Relaxed structures from a DFT study of these cases:
- a Si dangling bond (backed by three N) with B in place of the Si near the interface of SiO2 on Si3N4
- a Si dangling bond (backed by three N) near the interface of SiO2 on Si3N4

They can include metastable forms and reference structures, such as a clean host or a free molecule. Learned potentials proposed many of the starting structures, and made any amorphous part.

A periodic cell (BH10N81O75Si96, charge -2), relaxed in HSE06:
263
Lattice="11.3 0 0 0 11.3 0 0.0291 0.0511 25.4063" pbc="T T T"
Si 1.056 7.902 0.011
O 6.314 10.079 0.124
Si 6.884 8.563 0.239
Si 3.238 9.659 0.328
O 10.531 10.53 0.319
O 9.028 5.878 0.364
N 1.794 6.43 0.359
N 10.727 7.826 0.44
Si 9.662 2.201 0.693
O 5.028 5.854 0.768
N 4.217 8.294 0.798
O 11.113 2.903 0.91
N 1.707 9.206 0.92
Si 1.184 1.983 1.048
Si 6.162 4.738 1.089
N 3.805 11.064 1.099
N 8.338 3.051 1.297
Si 5.539 10.845 1.285
Si 3.501 3.808 1.355
Si 10.025 6.58 1.439
N 6.303 0.979 1.59
O 2.578 2.509 1.663
N 5.117 3.454 1.7
N 9.291 0.814 1.802
N 6.657 7.88 1.803
Si 10.659 11.076 1.884
N 11.218 5.476 2.022
Si 1.541 6.095 1.995
Si 7.802 1.544 2.068
N 0.705 0.836 2.185
N 2.74 4.951 2.35
N 7.141 5.231 2.433
Si 5.064 8.326 2.363
Si 1.351 9.119 2.636
Si 5.535 2.089 2.707
Si 8.062 3.841 2.814
N 5.253 9.96 2.78
N 9.174 7.081 2.913
N 11.025 9.722 2.858
Si 3.801 10.907 2.898
Si 7.421 6.875 2.977
H 10.304 9.025 3.001
N 1.538 7.468 3.119
N 7.097 2.484 3.394
H 3.705 6.742 3.441
Si 11.008 4.605 3.501
N 4.367 1.125 3.572
N 2.434 10.1 3.575
N 0.898 3.398 3.723
N 4.422 7.415 3.664
Si 0.713 1.672 3.797
N 9.501 3.84 3.762
Si 2.439 4.195 3.866
H 9.759 1.925 4.115
N 10.461 1.256 4.396
Si 9.7 6.723 4.57
N 6.829 7.376 4.565
N 3.625 3.406 4.725
N 11.203 5.99 4.662
N 1.963 1.113 4.822
Si 1.461 6.824 4.795
N 2.451 5.505 4.886
Si 3.55 1.762 4.979
N 8.469 5.576 5.131
Si 1.923 10.719 5.148
H 7.418 2.458 5.217
Si 5.237 7.187 5.169
Si 9.026 4.027 5.481
N 0.333 10.444 5.691
Si 10.266 0.338 5.771
N 9.272 7.814 5.843
Si 7.791 6.874 5.918
N 8.055 2.722 5.972
N 4.906 5.675 5.992
Si 3.454 4.697 6.114
N 1.941 7.749 6.202
N 8.898 10.72 6.268
H 10.916 4.935 6.358
N 3.121 10.32 6.372
N 5.089 8.346 6.514
N 4.069 1.418 6.607
N 10.203 4.276 6.645
Si 3.41 8.646 6.848
Si 9.269 9.13 6.894
B 3.75 0.112 7.182
N 10.699 0.911 7.295
Si 5.8 5.287 7.415
N 7.007 6.596 7.392
Si 0.307 10.689 7.392
Si 4.324 2.979 7.502
N 2.252 5.208 7.458
Si 7.402 2.504 7.562
N 6.039 3.554 7.632
Si 1.881 6.826 7.747
N 7.683 9.199 7.723
Si 7.915 10.945 7.748
Si 6.323 8.173 7.83
N 6.726 0.905 7.89
N 10.729 9.328 7.96
N 1.554 0.255 8.175
N 0.583 3.191 8.322
Si 10.249 3.822 8.255
N 3.198 7.757 8.344
Si 0.472 1.54 8.432
N 8.893 2.771 8.511
N 4.087 11.097 8.603
Si 1.994 4.062 8.692
N 4.929 5.565 8.848
N 3.31 3.022 8.927
N 0.624 7.019 8.958
N 8.836 11.221 9.169
Si 5.546 0.548 9.26
Si 0.24 8.653 9.296
Si 4.308 7.023 9.438
N 5.613 8.162 9.444
Si 2.54 11.069 9.466
Si 9.348 1.513 9.582
H 5.188 4.901 9.563
N 10.217 4.929 9.563
N 1.673 9.61 9.878
N 11.016 1.302 9.98
H 9.337 4.995 10.051
N 1.684 4.837 10.216
Si 0.258 5.789 10.181
N 6.429 10.643 10.175
N 5.182 1.728 10.324
Si 3.652 2.28 10.481
Si 7.962 11.23 10.63
N 2.322 1.054 10.707
Si 5.849 9.186 10.79
N 10.883 8.729 10.882
N 8.38 1.621 10.973
N 3.838 6.516 11.034
H 8.78 7.08 11.022
Si 0.619 0.908 11.357
Si 2.894 5.045 11.39
Si 1.143 9.265 11.462
Si 9.961 7.579 11.74
N 3.602 3.521 11.773
N 11.154 6.3 11.827
O 7.005 8.776 11.905
N 4.451 9.205 11.889
N 8.656 10.791 12.189
Si 3.742 7.675 12.292
N 0.879 10.712 12.289
N 2.018 8.077 12.416
Si 9.037 1.195 12.46
N 10.739 1.631 12.596
O 2.216 5.494 12.818
O 5.606 4.758 12.942
Si 1.124 6.676 12.926
Si 7.402 9.974 12.961
N 6.058 11.094 13.028
Si 4.505 3.566 13.252
N 9.6 8.208 13.296
Si 4.583 10.273 13.278
H 10.121 9.065 13.45
O 3.227 11.131 13.521
O 8.018 1.659 13.669
O 5.377 2.289 13.677
N 4.652 7.087 13.739
Si 1.66 10.782 13.784
Si 6.483 1.179 13.939
Si 6.001 5.997 13.891
O 7.452 6.781 13.877
Si 0.082 1.921 14.118
O 1.149 3.126 14.204
O 0.788 6.936 14.511
Si 8.402 7.981 14.485
O 0.91 0.621 14.621
O 3.577 3.789 14.635
N 7.557 9.472 14.62
O 1.455 9.488 14.709
N 4.832 9.579 14.88
O 10.238 2.198 15.211
Si 4.5 7.953 15.217
O 6.198 5.212 15.313
Si 2.224 3.325 15.406
Si 1.502 8.064 15.439
O 6.389 0.555 15.461
Si 6.275 10.22 15.59
O 3.024 7.672 15.796
O 9.098 7.783 15.937
O 2.411 1.91 16.245
O 5.583 7.428 16.342
O 1.5 4.382 16.466
Si 6.307 6.01 16.699
Si 10.24 1.999 16.798
O 10.464 5.797 16.832
O 0.823 8.249 16.893
O 8.763 1.528 17.18
Si 9.276 6.82 17.213
O 6.17 9.981 17.215
O 0.09 0.983 17.278
O 7.793 6.154 17.342
Si 1.696 0.914 17.354
Si 0.182 4.677 17.396
O 1.969 10.59 17.486
O 10.557 3.374 17.552
O 5.476 5.128 17.73
Si 1.227 9.263 18.097
O 4.706 2.783 18.358
Si 7.984 1.78 18.556
O 7.293 3.246 18.586
O 9.659 7.534 18.634
Si 5.852 10.763 18.597
O 6.843 0.7 18.727
O 2.283 1.57 18.721
Si 5.817 3.909 18.711
O 11.107 9.712 18.745
O 4.396 0.154 18.751
O 0.567 5.105 18.894
Si 3.847 1.636 19.112
O 2.101 8.411 19.2
Si 9.987 8.85 19.536
O 9.051 1.486 19.726
O 8.573 9.584 19.775
O 6.05 9.825 19.914
O 5.745 4.617 20.154
O 3.842 6.564 20.203
Si 0.741 4.96 20.488
Si 2.507 7.467 20.476
O 3.939 2.106 20.653
O 1.852 3.804 20.694
O 1.32 6.428 20.913
Si 7.375 9.824 20.853
O 10.607 8.725 21.042
Si 4.846 5.603 21.063
Si 8.975 0.965 21.254
O 10.668 4.52 21.285
Si 3.14 3.233 21.488
O 7.668 11.304 21.504
O 10.24 11.33 21.615
O 2.872 8.431 21.733
O 4.001 4.529 21.936
O 8.98 2.381 22.045
O 5.813 6.511 21.954
O 7.278 8.677 21.992
Si 10.84 9.923 22.144
O 1.117 10.226 22.374
Si 10.066 3.525 22.463
O 2.672 2.443 22.788
Si 6.83 7.365 22.868
O 11.312 2.654 22.979
Si 2.183 9.171 22.988
O 8.106 6.441 23.265
O 10.134 9.417 23.494
Si 1.429 2.911 23.68
O 9.36 4.309 23.687
O 1.468 4.587 23.741
O 1.272 8.121 23.819
O 3.679 6.493 24.008
O 3.219 9.787 24.076
Si 8.356 5.333 24.445
N 6.125 7.732 24.375
Si 2.541 5.466 24.606
H 9.554 1.789 24.719
O 1.533 1.845 24.888
O 6.957 4.715 25.016
Si 4.726 7.101 25.127
Si 9.973 9.217 25.092
O 3.345 4.197 25.204
O 8.45 8.839 25.322
